Relaxed point defects in CdSc2S4 (Fd-3m)

Each is one defect in a periodic cell, named by the atoms that it adds and removes. Nearby atoms may have rearranged, and its site needn't be the most stable one. Unless it was free, the lattice is the bulk crystal's, which may come from another functional.

One S vacancy (Cd8S31Sc16, charge +2), relaxed in r2SCAN+rVV10:
55
Lattice="0 0 10.736 0 -10.736 0 10.736 0 0" pbc="T T T"
S 7.994 -10.623 0.111
S 0.112 -2.743 0.108
S 5.488 -8.157 0.167
S 2.58 -5.249 0.17
Cd 0.903 -9.841 0.894
Cd 6.67 -4.074 1.323
S 5.488 -10.567 2.578
S 8.13 -8.178 2.557
S 0.172 -5.248 2.58
S 2.564 -2.6 2.557
Sc 5.71 -8.047 2.686
Sc 2.693 -5.019 2.688
Sc 10.679 -2.674 2.692
Sc 8.061 -0.061 2.694
S 5.184 -5.553 2.753
S 8.126 -2.612 2.776
S 10.626 -0.105 2.859
Cd 9.467 -6.651 4.084
Cd 4.086 -1.261 4.089
S 5.184 -7.981 5.181
S 2.76 -5.556 5.178
S 10.625 -2.572 5.26
S 8.164 -0.115 5.259
Sc 5.357 -5.383 5.351
Sc 8.044 -2.696 5.359
Sc 10.731 -0.006 5.44
S 2.579 -10.564 5.484
S 0.172 -8.155 5.486
S 7.917 -5.277 5.457
S 5.459 -2.824 5.453
Sc 2.693 -8.046 5.715
Cd 6.669 -9.411 6.66
Cd 1.331 -4.077 6.658
S 5.459 -5.282 7.91
S 7.922 -2.819 7.915
S 0.112 -10.626 7.991
Sc 8.043 -5.376 8.039
Sc 5.363 -2.696 8.039
S 2.564 -8.177 8.134
S 8.126 -7.958 8.123
Sc 10.68 -8.042 8.061
S 2.779 -2.612 8.121
Sc 2.696 -0.061 8.058
S 10.625 -5.474 8.163
S 5.262 -0.115 8.16
Cd 9.342 -1.386 9.348
Cd 4.085 -6.645 9.473
S 10.626 -7.876 10.63
S 8.165 -5.476 10.619
S 5.262 -2.574 10.62
S 2.865 -0.113 10.622
Sc 8.06 -8.041 10.673
Sc 10.732 -5.295 10.729
Sc 2.695 -2.677 10.672
Sc 5.443 -0.008 10.726

One Cd vacancy (Cd7S32Sc16, charge -2), relaxed in r2SCAN+rVV10:
55
Lattice="0 0 10.736 0 -10.736 0 10.736 0 0" pbc="T T T"
Sc 5.274 -10.723 0.011
Sc 8.149 -8.068 0.006
Sc 0.016 -5.467 0.006
Sc 2.672 -2.591 0.01
S 7.906 -10.639 0.095
S 5.517 -8.15 0.093
S 2.588 -5.221 0.095
S 0.098 -2.834 0.092
Cd 6.715 -4.031 1.335
S 5.518 -10.642 2.584
S 7.919 -8.156 2.58
S 0.102 -5.233 2.58
S 2.591 -2.834 2.583
Sc 8.152 -10.73 2.666
Sc 5.287 -8.067 2.668
Sc 2.677 -5.466 2.666
Sc 0.015 -2.603 2.669
S 2.769 -7.98 2.753
S 5.266 -5.475 2.791
S 8.159 -2.582 2.791
S 10.666 -0.083 2.753
Cd 9.418 -6.733 4.001
Cd 3.993 -1.309 3.996
Sc 0.016 -10.729 5.267
Sc 2.678 -8.066 5.268
S 5.267 -7.943 5.259
S 2.797 -5.478 5.255
S 10.629 -2.581 5.26
S 8.163 -0.112 5.254
Sc 5.368 -5.369 5.364
Sc 8.055 -2.682 5.364
S 2.588 -10.639 5.513
S 0.103 -8.155 5.499
S 7.951 -5.265 5.469
S 5.471 -2.786 5.466
Cd 6.716 -9.4 6.703
Cd 1.348 -4.031 6.704
S 0.099 -10.643 7.899
S 2.591 -8.15 7.9
S 5.47 -5.267 7.947
S 7.953 -2.786 7.948
Sc 2.672 -10.723 8.144
Sc 0.014 -8.067 8.131
Sc 8.054 -5.369 8.051
Sc 5.368 -2.682 8.051
S 8.159 -7.943 8.153
S 10.628 -5.476 8.153
S 2.793 -2.577 8.156
S 5.263 -0.109 8.157
Cd 3.994 -6.737 9.425
Cd 9.422 -1.308 9.425
S 10.664 -7.98 10.649
S 8.163 -5.478 10.621
S 5.263 -2.577 10.625
S 2.761 -0.077 10.659

One Sc vacancy (Cd8S32Sc15, charge -3), relaxed in r2SCAN+rVV10:
55
Lattice="0 0 10.736 0 -10.736 0 10.736 0 0" pbc="T T T"
Sc 8.035 -8.035 -0.001
S 7.953 -10.623 0.111
S 5.48 -8.184 0.114
S 2.552 -5.256 0.117
S 0.108 -2.782 0.105
Cd 1.357 -9.388 1.344
Cd 6.668 -4.074 1.319
S 5.481 -10.619 2.551
S 7.985 -8.156 2.578
S 0.117 -5.255 2.554
S 2.579 -2.749 2.574
Sc 8.036 -10.734 2.699
S 5.244 -5.489 2.723
Sc 0 -2.699 2.697
S 8.156 -2.576 2.746
Sc 5.383 -7.97 2.762
S 2.789 -7.942 2.792
Sc 2.762 -5.349 2.758
S 10.627 -0.107 2.78
Cd 9.401 -6.655 4.078
Cd 4.069 -1.321 4.072
S 5.246 -8.005 5.244
S 2.75 -5.49 5.24
Sc 7.975 -2.762 5.345
S 10.621 -2.556 5.253
S 8.185 -0.12 5.253
Sc 2.763 -7.972 5.387
Sc 0.001 0.001 5.365
S 2.554 -10.614 5.478
S 0.117 -8.178 5.478
S 7.985 -5.244 5.487
S 5.493 -2.726 5.486
Cd 6.666 -9.415 6.657
Cd 1.336 -4.08 6.653
S 0.11 -10.628 7.95
S 7.947 -2.794 7.938
S 2.581 -8.159 7.985
Sc 0.001 -8.037 8.034
Sc 7.973 -5.388 7.969
S 5.49 -5.247 8.001
Sc 5.353 -2.766 7.967
Sc 2.701 -0.001 8.033
S 8.156 -7.987 8.157
S 10.619 -5.481 8.175
S 2.751 -2.58 8.154
S 5.256 -0.117 8.18
Cd 4.071 -6.659 9.413
Cd 9.379 -1.346 9.385
S 10.626 -7.952 10.626
S 8.182 -5.481 10.611
S 5.255 -2.554 10.616
S 2.783 -0.114 10.621
Sc -0.001 -5.367 10.733
Sc 2.7 -2.702 10.732
Sc 5.368 -0.001 10.733

One Sc vacancy (Cd8S32Sc15, charge -2, atomic moments summing to 0.7 μB), relaxed in r2SCAN+rVV10:
55
Lattice="0 0 10.736 0 -10.736 0 10.736 0 0" pbc="T T T"
Sc 2.691 -2.696 0.001
S 7.948 -10.626 0.108
S 5.479 -8.176 0.105
S 2.556 -5.254 0.109
S 0.107 -2.785 0.108
Cd 1.354 -9.389 1.343
Cd 6.675 -4.069 1.329
S 5.48 -10.628 2.557
S 7.976 -8.166 2.568
S 0.118 -5.26 2.568
S 2.578 -2.761 2.576
Sc 5.379 -7.996 2.737
S 5.25 -5.502 2.725
Sc 2.767 -5.352 2.729
Sc 0 -2.699 2.697
Sc 8.045 -0.003 2.693
S 2.79 -7.94 2.793
S 8.157 -2.579 2.759
S 10.629 -0.11 2.783
Cd 9.379 -6.669 4.064
Cd 4.061 -1.332 4.067
S 5.251 -8.004 5.231
S 2.775 -5.489 5.242
Sc 7.969 -2.732 5.349
S 10.618 -2.571 5.259
S 8.181 -0.112 5.251
Sc 2.768 -8.002 5.381
Sc 0.001 0.001 5.365
S 2.557 -10.623 5.48
S 0.119 -8.164 5.473
S 7.961 -5.245 5.486
S 5.486 -2.728 5.498
Cd 6.674 -9.403 6.662
Cd 1.358 -4.067 6.667
S 0.108 -10.625 7.947
S 7.946 -2.795 7.938
Sc 2.693 -10.732 8.039
S 2.579 -8.156 7.971
Sc 0 -8.037 8.035
Sc 7.968 -5.384 7.999
S 5.485 -5.234 8.001
Sc 5.357 -2.74 7.992
S 8.157 -7.974 8.154
S 10.617 -5.476 8.161
S 2.76 -2.569 8.164
S 5.258 -0.107 8.174
Cd 4.063 -6.665 9.401
Cd 9.382 -1.345 9.387
S 10.628 -7.949 10.623
S 8.18 -5.482 10.62
S 5.256 -2.56 10.625
S 2.789 -0.111 10.624
Sc 8.043 -8.041 10.73
Sc 0 -5.367 10.733
Sc 5.369 0 10.733

One interstitial S atom (Cd8S33Sc16, charge -2), relaxed in r2SCAN+rVV10:
57
Lattice="0 0 10.736 0 -10.736 0 10.736 0 0" pbc="T T T"
Sc 8.003 -8.033 0.024
S 7.937 -10.573 0.112
Sc 10.467 -5.282 0.083
S 0.147 -2.749 0.13
S 5.456 -8.096 0.178
S 4.518 -4.725 0.64
Cd 1.362 -9.375 1.295
Cd 6.715 -3.93 1.435
Sc 2.919 -5.371 2.444
S 5.493 -10.644 2.588
S 7.982 -8.172 2.62
S 0.147 -5.235 2.615
S 2.579 -2.779 2.586
Sc 8.066 -10.721 2.666
Sc 0.057 -2.678 2.687
Sc 5.397 -8.077 2.81
S 2.82 -7.953 2.784
S 8.203 -2.554 2.81
S 10.644 -0.082 2.799
S 5.513 -5.64 3.125
Cd 9.403 -6.64 4.041
Cd 4.016 -1.327 4.039
S 2.759 -5.466 5.186
S 10.645 -2.567 5.283
S 8.164 -0.115 5.252
Sc 10.73 -10.73 5.372
Sc 2.635 -8.018 5.372
S 5.192 -7.991 5.382
Sc 8.068 -2.701 5.379
S 2.549 -10.616 5.485
S 0.068 -8.151 5.502
Sc 5.298 -5.394 5.503
S 7.936 -5.255 5.527
S 5.495 -2.775 5.459
Cd 6.756 -9.395 6.706
Cd 1.363 -4.07 6.727
S 7.982 -2.746 7.928
S 0.068 -10.599 7.951
S 2.541 -8.144 7.957
S 5.457 -5.186 8.007
Sc 5.397 -2.554 8.026
Sc 2.634 -10.728 8.083
S 5.191 -10.717 8.109
Sc 10.715 -8 8.101
Sc 8.004 -5.341 8.068
S 2.82 -2.58 8.149
S 8.137 -7.923 8.179
S 10.539 -5.438 8.157
Cd 4 -6.653 9.448
Cd 9.402 -1.325 9.46
S 5.514 -2.238 10.462
S 2.089 -5.466 10.631
S 7.992 -5.486 10.615
S 2.761 -0.178 10.635
Sc 5.3 -10.598 10.705
S 10.539 -7.943 10.663
Sc 2.919 -2.921 10.73

One interstitial Sc atom (Cd8S32Sc17, charge +2, atomic moments summing to 0.7 μB), relaxed in r2SCAN+rVV10:
57
Lattice="0 0 10.736 0 -10.736 0 10.736 0 0" pbc="T T T"
Sc 5.362 -10.731 0.007
Sc 8.063 -8.065 0
Sc 2.667 -2.661 -0.001
S 7.917 -10.611 0.129
S 5.429 -8.045 0.07
S 2.692 -5.3 0.06
S 0.117 -2.804 0.12
Cd 1.332 -9.396 1.302
Cd 7.023 -3.778 1.623
S 0.113 -5.233 2.549
S 5.488 -10.605 2.561
S 7.925 -8.067 2.556
S 2.645 -2.801 2.557
Sc 8.081 -10.602 2.724
Sc 5.361 -8.054 2.696
S 2.798 -7.915 2.712
Sc 2.662 -5.359 2.699
S 5.299 -5.426 2.678
Sc 0.105 -2.633 2.721
S 10.653 -0.063 2.794
S 8.31 -2.391 2.96
Cd 9.394 -6.659 4.037
Cd 4.055 -1.326 4.034
Sc 2.638 -8.082 5.247
S 5.232 -7.912 5.248
S 2.8 -5.485 5.247
S 10.652 -2.566 5.292
S 8.156 -0.065 5.291
Sc 10.731 -10.73 5.367
S 2.568 -10.65 5.445
S 0.067 -8.156 5.439
Sc 5.354 -5.354 5.368
S 7.912 -5.228 5.48
S 5.485 -2.8 5.492
Sc 8.08 -2.631 5.487
Cd 6.661 -9.398 6.699
Cd 1.333 -4.053 6.7
S 2.399 -8.315 7.774
S 0.068 -10.654 7.941
Sc 10.608 -8.084 8.009
Sc 8.06 -5.358 8.027
S 7.925 -2.802 8.022
Sc 5.362 -2.667 8.046
Sc 2.64 -0.108 8.012
S 5.424 -5.296 8.053
S 8.069 -7.916 8.177
S 10.608 -5.485 8.174
S 2.798 -2.644 8.179
S 5.235 -0.114 8.186
Cd 3.766 -7.01 9.113
Cd 9.392 -1.323 9.433
S 10.61 -7.916 10.607
S 2.806 -0.114 10.611
Sc -0.001 -5.36 10.728
S 8.044 -5.432 10.661
Sc 5.35 -5.347 10.734
S 5.307 -2.685 10.677

S in place of one Sc atom (Cd8S33Sc15, charge -1), relaxed in r2SCAN+rVV10:
56
Lattice="0 0 10.736 0 -10.736 0 10.736 0 0" pbc="T T T"
Sc 10.697 -5.377 0.037
Sc 2.693 -2.679 0.021
S 7.945 -10.627 0.106
S 5.481 -8.169 0.095
S 2.538 -5.251 0.092
S 0.106 -2.796 0.1
Cd 1.328 -9.387 1.341
Cd 6.681 -4.062 1.35
S 5.492 -10.613 2.546
S 7.976 -8.16 2.558
S 0.133 -5.273 2.585
S 2.587 -2.807 2.587
S 5.223 -5.473 2.747
Sc 2.767 -5.395 2.66
Sc 0 -2.698 2.661
Sc 8.05 -0.004 2.691
S 2.798 -7.964 2.783
Sc 5.393 -7.967 2.756
S 8.179 -2.588 2.763
S 10.633 -0.116 2.783
Cd 4.023 -1.298 3.969
Cd 9.374 -6.692 4.061
S 5.244 -7.998 5.247
S 10.703 -2.542 5.231
S 2.615 -5.578 5.297
S 8.189 -0.127 5.257
Sc 10.734 -10.714 5.358
Sc 2.784 -8.156 5.353
Sc 8.175 -2.76 5.365
S 2.562 -10.695 5.502
S 0.143 -8.168 5.463
S 7.992 -5.236 5.479
S 5.663 -2.495 5.468
S 4.629 -4.633 6.066
Cd 6.677 -9.415 6.651
Cd 1.269 -4.025 6.735
S 0.096 -10.652 7.95
S 2.571 -8.183 7.943
Sc 8.147 -5.393 7.935
S 5.481 -5.302 7.945
S 7.923 -2.827 7.947
Sc 10.725 -8.09 8.033
Sc 5.278 -2.677 7.989
S 8.161 -7.979 8.134
Sc 2.674 -0.001 8.077
S 10.664 -5.516 8.201
S 2.719 -2.565 8.193
S 5.243 -0.105 8.176
Cd 9.349 -1.368 9.389
Cd 3.954 -6.767 9.458
S 10.618 -7.949 10.62
S 8.124 -5.474 10.563
S 5.257 -2.581 10.593
S 2.789 -0.109 10.648
Sc 8.038 -8.045 10.717
Sc 5.375 -0.007 10.732

S in place of one Sc atom (Cd8S33Sc15, charge -3), relaxed in r2SCAN+rVV10:
56
Lattice="0 0 10.736 0 -10.736 0 10.736 0 0" pbc="T T T"
Sc 5.418 -10.719 0.031
Sc 8.072 -8.022 0.015
Sc 2.747 -2.624 0.013
S 7.999 -10.61 0.131
S 5.527 -8.17 0.133
S 0.153 -2.767 0.098
Cd 1.37 -9.374 1.361
Cd 6.697 -4.076 1.358
S 0.068 -5.287 2.434
Sc 2.792 -5.394 2.477
S 5.538 -10.631 2.57
S 8.042 -8.154 2.587
S 2.629 -2.77 2.568
Sc 8.089 -10.732 2.716
Sc 0.05 -2.724 2.696
S 2.87 -7.96 2.764
Sc 5.438 -7.986 2.779
S 5.238 -5.477 2.763
S 8.209 -2.581 2.758
S 10.681 -0.134 2.785
Cd 9.453 -6.652 4.118
Cd 4.08 -1.3 4.092
S 1.834 -5.515 4.769
S 5.291 -8.071 5.227
S 10.685 -2.574 5.266
S 8.253 -0.131 5.259
Sc 2.791 -7.819 5.427
Sc 8.037 -2.759 5.352
Sc 0.077 -0.03 5.372
S 2.616 -10.545 5.489
S 0.121 -8.237 5.496
S 7.959 -5.249 5.461
S 5.561 -2.643 5.522
S 3.463 -5.433 6.143
Cd 6.726 -9.442 6.646
Cd 1.362 -3.965 6.883
Sc 8.018 -5.409 7.941
S 8.02 -2.808 7.943
S 0.165 -10.669 7.96
Sc 2.765 -10.686 8.035
S 2.568 -8.174 8.035
Sc 0.006 -8.098 8.036
Sc 5.441 -2.701 8.002
S 10.614 -5.526 8.124
S 5.557 -5.205 8.113
S 8.17 -7.996 8.168
S 2.85 -2.479 8.202
S 5.322 -0.08 8.217
Cd 4.108 -6.709 9.401
Cd 9.402 -1.334 9.405
S 10.653 -7.945 10.623
S 8.179 -5.467 10.593
S 5.308 -2.536 10.646
S 2.836 -0.066 10.646
Sc 10.725 -5.351 10.658
S 2.551 -5.204 10.697

S in place of one Sc atom (Cd8S33Sc15, charge -2, atomic moments summing to 0.7 μB), relaxed in r2SCAN+rVV10:
56
Lattice="0 0 10.736 0 -10.736 0 10.736 0 0" pbc="T T T"
Sc 5.384 -10.735 0.006
Sc 8.071 -8.019 0.02
Sc 10.722 -5.358 0.005
S 2.548 -5.208 0.003
S 7.966 -10.602 0.113
S 5.512 -8.184 0.102
S 0.126 -2.774 0.09
Cd 6.677 -4.06 1.332
Cd 1.387 -9.361 1.37
S 5.494 -10.618 2.542
Sc 2.788 -5.339 2.5
S 2.605 -2.739 2.545
S 7.996 -8.143 2.581
S 0.141 -5.251 2.556
Sc 8.05 -10.724 2.693
Sc 5.391 -7.976 2.685
S 5.239 -5.48 2.735
Sc 0.019 -2.68 2.669
S 8.175 -2.567 2.738
S 2.809 -7.9 2.813
S 10.643 -0.094 2.769
Cd 9.399 -6.647 4.09
Cd 4.079 -1.301 4.075
S 2.336 -5.375 5.041
S 5.28 -8.253 5.164
S 10.611 -2.527 5.219
S 8.205 -0.12 5.241
Sc 0.021 -10.703 5.345
Sc 7.974 -2.755 5.323
S 2.571 -10.584 5.479
S 0.139 -8.157 5.493
Sc 2.787 -7.943 5.466
S 7.952 -5.248 5.492
S 5.494 -2.703 5.512
S 4.123 -5.787 5.998
Cd 6.775 -9.445 6.727
Cd 1.199 -3.887 6.804
S 0.121 -10.647 7.935
S 8.003 -2.775 7.916
S 2.566 -8.19 8.036
Sc 0.003 -8.074 8.05
Sc 8.067 -5.363 7.969
Sc 5.429 -2.689 7.992
Sc 2.707 -0.001 8.026
S 2.821 -2.571 8.146
S 8.18 -7.955 8.177
S 10.657 -5.503 8.182
S 5.27 -0.09 8.189
S 5.601 -5.195 8.251
Cd 4.065 -6.718 9.428
Cd 9.387 -1.323 9.404
S 10.648 -7.941 10.637
S 8.198 -5.462 10.625
S 5.272 -2.536 10.624
S 2.796 -0.082 10.618
Sc 2.715 -2.635 10.726

Cd in place of one S atom (Cd9S31Sc16, charge +2), relaxed in r2SCAN+rVV10:
56
Lattice="0 0 10.736 0 -10.736 0 10.736 0 0" pbc="T T T"
Sc 5.425 -10.722 0.015
Sc 8.077 -7.981 0.01
Sc 10.727 -5.289 0.021
S 8.039 -10.595 0.141
S 0.113 -2.668 0.13
S 5.501 -8.141 0.15
S 2.566 -5.212 0.161
Cd 0.35 -10.374 0.363
Cd 6.687 -4.032 1.379
Cd 2.236 -8.41 2.321
S 5.5 -10.585 2.595
S 8.038 -8.131 2.605
S 0.13 -5.198 2.603
S 2.583 -2.656 2.588
Sc 5.569 -8.041 2.695
Sc 2.676 -5.118 2.706
Sc 10.721 -2.617 2.746
Sc 8.077 -10.726 2.756
S 5.199 -5.512 2.776
S 8.16 -2.547 2.784
S 10.683 -0.012 2.842
Cd 9.441 -6.646 4.089
Cd 4.056 -1.261 4.094
S 5.199 -7.96 5.223
S 2.757 -5.513 5.223
Sc 8.031 -2.683 5.349
S 10.62 -2.54 5.304
S 8.167 -0.095 5.305
Sc 10.728 -10.715 5.446
Sc 5.344 -5.369 5.366
S 2.566 -10.575 5.524
S 0.13 -8.133 5.538
S 7.911 -5.258 5.478
S 5.452 -2.8 5.468
Sc 2.676 -8.03 5.617
Cd 6.687 -9.357 6.704
Cd 1.348 -4.035 6.701
S 5.452 -5.268 7.935
S 7.888 -2.836 7.9
Sc 5.333 -2.687 8.049
S 0.113 -10.605 8.068
S 2.584 -8.148 8.08
Sc 10.722 -7.989 8.118
Sc 8.031 -5.387 8.053
Sc 2.73 -0.002 8.103
S 8.16 -7.952 8.189
S 10.62 -5.432 8.196
S 2.77 -2.564 8.171
S 5.283 -0.094 8.189
Cd 9.257 -1.434 9.302
Cd 4.056 -6.641 9.475
S 8.166 -5.432 10.641
S 5.283 -2.547 10.642
S 10.684 -7.894 10.724
Sc 2.73 -2.633 10.733
S 2.82 -0.038 10.697

Cd in place of one S atom (Cd9S31Sc16, charge +4), relaxed in r2SCAN+rVV10:
56
Lattice="0 0 10.736 0 -10.736 0 10.736 0 0" pbc="T T T"
Sc 5.464 -10.723 0.013
S 8.081 -10.587 0.148
S 0.131 -2.692 0.118
Cd 0.443 -10.534 0.202
S 5.55 -8.133 0.193
S 2.606 -5.21 0.19
Cd 6.706 -4.046 1.347
Cd 0.174 -8.196 2.538
S 5.55 -10.542 2.603
S 8.197 -8.109 2.626
S 0.23 -5.382 2.589
S 2.582 -2.59 2.583
Sc 5.743 -8.02 2.714
Sc 2.785 -5 2.701
Sc 0.006 -2.683 2.723
Sc 8.087 -0.053 2.732
S 5.246 -5.528 2.789
S 8.203 -2.588 2.783
S 0.004 -0.045 2.781
Cd 4.098 -1.215 4.093
Cd 9.371 -6.431 4.307
S 5.247 -7.947 5.207
S 2.753 -5.553 5.183
S 10.643 -2.583 5.263
S 8.238 -0.059 5.278
S 0.231 -8.147 5.356
Sc 5.31 -5.338 5.397
Sc 8.026 -2.62 5.363
S 2.607 -10.546 5.527
S 5.454 -2.779 5.463
Sc 0.054 -0.055 5.466
S 7.839 -5.168 5.567
Sc 2.786 -8.034 5.736
Cd 6.706 -9.389 6.689
Cd 1.387 -4.047 6.69
S 7.902 -2.836 7.9
S 0.131 -10.618 8.043
S 5.453 -5.272 7.957
Sc 5.355 -2.688 8.048
S 2.582 -8.153 8.145
Sc 0.006 -8.013 8.053
S 8.203 -7.952 8.147
Sc 8.025 -5.373 8.115
Sc 2.781 -0.032 8.111
S 10.642 -5.473 8.153
S 2.787 -2.576 8.16
S 5.324 -0.096 8.19
Cd 9.235 -1.436 9.3
Cd 4.098 -6.643 9.521
S 5.324 -2.546 10.64
S 0.003 -7.955 10.69
Sc 8.086 -8.003 10.682
S 8.238 -5.458 10.676
Sc 0.053 -5.27 10.682
Sc 2.781 -2.626 10.704
S 2.899 -0.057 10.68

Sc in place of one S atom (Cd8S31Sc17, charge +3), loosely relaxed in r2SCAN+rVV10:
56
Lattice="0 0 10.736 0 -10.736 0 10.736 0 0" pbc="T T T"
Sc 2.439 -8.303 0.01
Sc 10.648 -5.386 0.008
Sc 5.342 -0.093 0.01
S 7.888 -10.612 0.078
S 0.116 -2.842 0.071
S 5.193 -8.207 0.176
S 2.53 -5.519 0.168
Cd 6.713 -4.029 1.365
S 7.973 -8.129 2.549
S 2.61 -2.761 2.54
S 5.493 -10.624 2.573
S 0.118 -5.251 2.572
Sc 8.116 -10.735 2.66
Sc 5.499 -8.105 2.742
S 5.176 -5.565 2.699
Sc 2.64 -5.231 2.737
Sc 0.001 -2.628 2.657
S 8.18 -2.556 2.754
S 10.693 -0.048 2.753
Cd 1.806 -8.91 2.879
Cd 9.42 -6.676 4.054
Cd 4.047 -1.304 4.055
S 2.797 -5.499 5.247
Sc 5.402 -5.33 5.239
S 10.654 -2.569 5.227
S 8.167 -0.084 5.226
S 5.236 -7.939 5.253
Sc 8.073 -2.661 5.344
Sc 10.713 -0.024 5.338
S 7.956 -5.24 5.439
S 5.492 -2.778 5.431
S 2.599 -10.519 5.462
S 0.217 -8.13 5.459
Sc 2.757 -7.975 5.707
Cd 6.71 -9.429 6.69
Cd 1.305 -4.036 6.686
S 5.571 -5.169 7.783
S 0.111 -10.627 7.911
S 7.984 -2.754 7.925
Sc 8.12 -5.312 8.01
Sc 5.419 -2.618 8.006
Sc 10.627 -8.081 8.052
Sc 2.661 -0.109 8.053
S 2.604 -8.136 8.22
S 8.111 -7.93 8.166
S 10.663 -5.517 8.173
S 2.804 -2.627 8.156
S 5.222 -0.074 8.174
Cd 4.367 -6.364 9.398
Cd 9.41 -1.31 9.41
S 8.098 -5.525 10.607
S 5.211 -2.639 10.606
Sc 8.066 -8.082 10.714
S 10.672 -8.048 10.69
Sc 2.651 -2.68 10.708
S 2.685 -0.065 10.682

Sc in place of one S atom (Cd8S31Sc17, charge +5), loosely relaxed in r2SCAN+rVV10:
56
Lattice="0 0 10.736 0 -10.736 0 10.736 0 0" pbc="T T T"
S 0.006 -7.98 0
S 8.04 -10.6 0.126
Sc 10.651 -5.255 0.063
S 0.125 -2.69 0.119
Sc 5.472 -0.089 0.068
S 5.228 -8.176 0.252
S 2.556 -5.476 0.251
Cd 0.183 -10.567 0.463
Cd 6.717 -4.028 1.413
S 5.536 -10.551 2.61
S 8.137 -8.13 2.556
S 0.189 -5.2 2.608
S 2.605 -2.594 2.551
S 5.179 -5.555 2.73
Sc 5.721 -8.04 2.807
Sc 2.697 -5.007 2.811
S 8.181 -2.551 2.783
Sc 10.724 -2.612 2.783
Sc 8.119 -0.009 2.787
S 10.69 -0.034 2.909
Cd 9.515 -6.643 4.1
Cd 4.083 -1.212 4.104
S 5.219 -7.932 5.259
S 2.804 -5.519 5.258
Sc 5.414 -5.318 5.277
Sc 8.063 -2.674 5.348
S 10.656 -2.533 5.322
S 8.2 -0.083 5.322
S 7.969 -5.255 5.446
S 5.479 -2.765 5.442
Sc 0.019 -10.715 5.465
S 2.618 -10.506 5.553
S 0.227 -8.113 5.552
Sc 2.741 -7.994 5.763
Cd 6.691 -9.405 6.704
Cd 1.331 -4.052 6.7
S 5.583 -5.165 7.801
S 7.919 -2.829 7.892
Sc 8.129 -5.357 8.007
Sc 5.388 -2.617 8.008
S 0.156 -10.585 8.068
Sc 10.643 -8.011 8.057
Sc 2.732 -0.104 8.058
S 8.132 -7.948 8.21
S 2.795 -2.612 8.199
S 2.655 -8.08 8.271
S 10.682 -5.469 8.253
S 5.272 -0.058 8.255
Cd 9.289 -1.416 9.235
Cd 4.456 -6.265 9.514
S 8.129 -5.487 10.638
S 5.249 -2.608 10.641
S 2.757 -10.726 10.728
Sc 2.526 -8.21 10.703
Sc 8.043 -8.015 10.734
Sc 2.716 -2.699 10.723

Sc in place of one S atom (Cd8S31Sc17, charge +2, atomic moments summing to 0.6 μB), loosely relaxed in r2SCAN+rVV10:
56
Lattice="0 0 10.736 0 -10.736 0 10.736 0 0" pbc="T T T"
Sc 2.472 -8.272 0.001
Sc 10.662 -5.392 0.003
Sc 5.342 -0.072 0.007
S 7.897 -10.618 0.082
S 0.116 -2.838 0.075
S 5.248 -8.196 0.165
S 2.537 -5.484 0.167
Cd 6.708 -4.031 1.359
S 7.973 -8.134 2.546
S 2.609 -2.766 2.546
S 5.492 -10.624 2.575
S 0.114 -5.248 2.574
Sc 8.114 -10.734 2.663
Sc 5.498 -8.099 2.724
S 5.18 -5.554 2.713
Sc 2.635 -5.237 2.726
Sc 0.001 -2.628 2.658
Cd 1.785 -8.885 2.838
S 8.175 -2.559 2.757
S 10.689 -0.052 2.767
Cd 9.417 -6.684 4.052
Cd 4.048 -1.305 4.053
S 5.221 -7.945 5.238
S 2.787 -5.514 5.241
S 10.646 -2.573 5.23
S 8.162 -0.092 5.234
Sc 5.388 -5.345 5.254
Sc 8.068 -2.668 5.348
S 7.948 -5.249 5.441
S 5.488 -2.786 5.434
Sc 10.715 -0.024 5.351
S 2.594 -10.554 5.467
S 0.181 -8.138 5.47
Sc 2.72 -8.007 5.693
Cd 6.706 -9.411 6.685
Cd 1.316 -4.035 6.685
S 5.571 -5.169 7.795
S 0.107 -10.638 7.925
S 7.975 -2.766 7.925
Sc 8.125 -5.333 8.014
Sc 5.405 -2.613 8.01
Sc 10.67 -8.086 8.075
Sc 2.657 -0.074 8.07
S 2.605 -8.135 8.186
S 8.129 -7.942 8.158
S 10.667 -5.511 8.173
S 2.796 -2.612 8.153
S 5.228 -0.07 8.171
Cd 4.341 -6.39 9.376
Cd 9.403 -1.322 9.41
S 8.105 -5.516 10.608
S 5.22 -2.625 10.608
Sc 8.084 -8.079 10.708
S 10.68 -8.033 10.707
Sc 2.656 -2.662 10.707
S 2.699 -0.06 10.7

Sc in place of one S atom (Cd8S31Sc17, charge +4, atomic moments summing to 0.7 μB), relaxed in r2SCAN+rVV10:
56
Lattice="0 0 10.736 0 -10.736 0 10.736 0 0" pbc="T T T"
S 0.002 -7.96 0.008
S 8.049 -10.607 0.132
Sc 10.673 -5.261 0.055
S 0.125 -2.684 0.125
Sc 5.472 -0.06 0.06
S 5.307 -8.17 0.239
S 2.561 -5.422 0.246
Cd 0.204 -10.54 0.458
Cd 6.71 -4.031 1.403
S 5.532 -10.56 2.611
S 8.132 -8.14 2.562
S 0.176 -5.2 2.61
S 2.598 -2.594 2.561
S 5.184 -5.546 2.743
Sc 5.712 -8.043 2.789
Sc 2.689 -5.009 2.792
S 8.174 -2.559 2.789
Sc 10.721 -2.617 2.781
Sc 8.113 -0.014 2.787
S 10.684 -0.042 2.906
Cd 9.505 -6.649 4.1
Cd 4.086 -1.221 4.104
S 5.205 -7.941 5.248
S 2.79 -5.532 5.246
Sc 5.398 -5.337 5.291
S 10.648 -2.539 5.322
S 8.194 -0.091 5.326
S 5.474 -2.777 5.447
Sc 8.057 -2.682 5.354
Sc 0.017 -10.716 5.469
S 2.611 -10.536 5.548
S 7.957 -5.263 5.454
S 0.193 -8.122 5.557
Sc 2.708 -8.021 5.765
Cd 6.693 -9.384 6.701
Cd 1.348 -4.049 6.698
S 5.575 -5.167 7.813
S 7.91 -2.835 7.897
Sc 8.126 -5.373 8.019
Sc 5.372 -2.614 8.017
S 0.15 -10.594 8.075
Sc 10.691 -8.013 8.085
Sc 2.729 -0.058 8.074
S 2.655 -8.084 8.231
S 8.153 -7.955 8.2
S 10.682 -5.457 8.245
S 2.785 -2.588 8.194
S 5.279 -0.057 8.243
Cd 9.289 -1.424 9.241
Cd 4.424 -6.3 9.497
S 8.14 -5.477 10.642
S 5.26 -2.593 10.644
Sc 2.559 -8.185 10.711
Sc 8.059 -8.014 10.732
Sc 2.721 -2.681 10.724
S 2.774 0.001 10.732
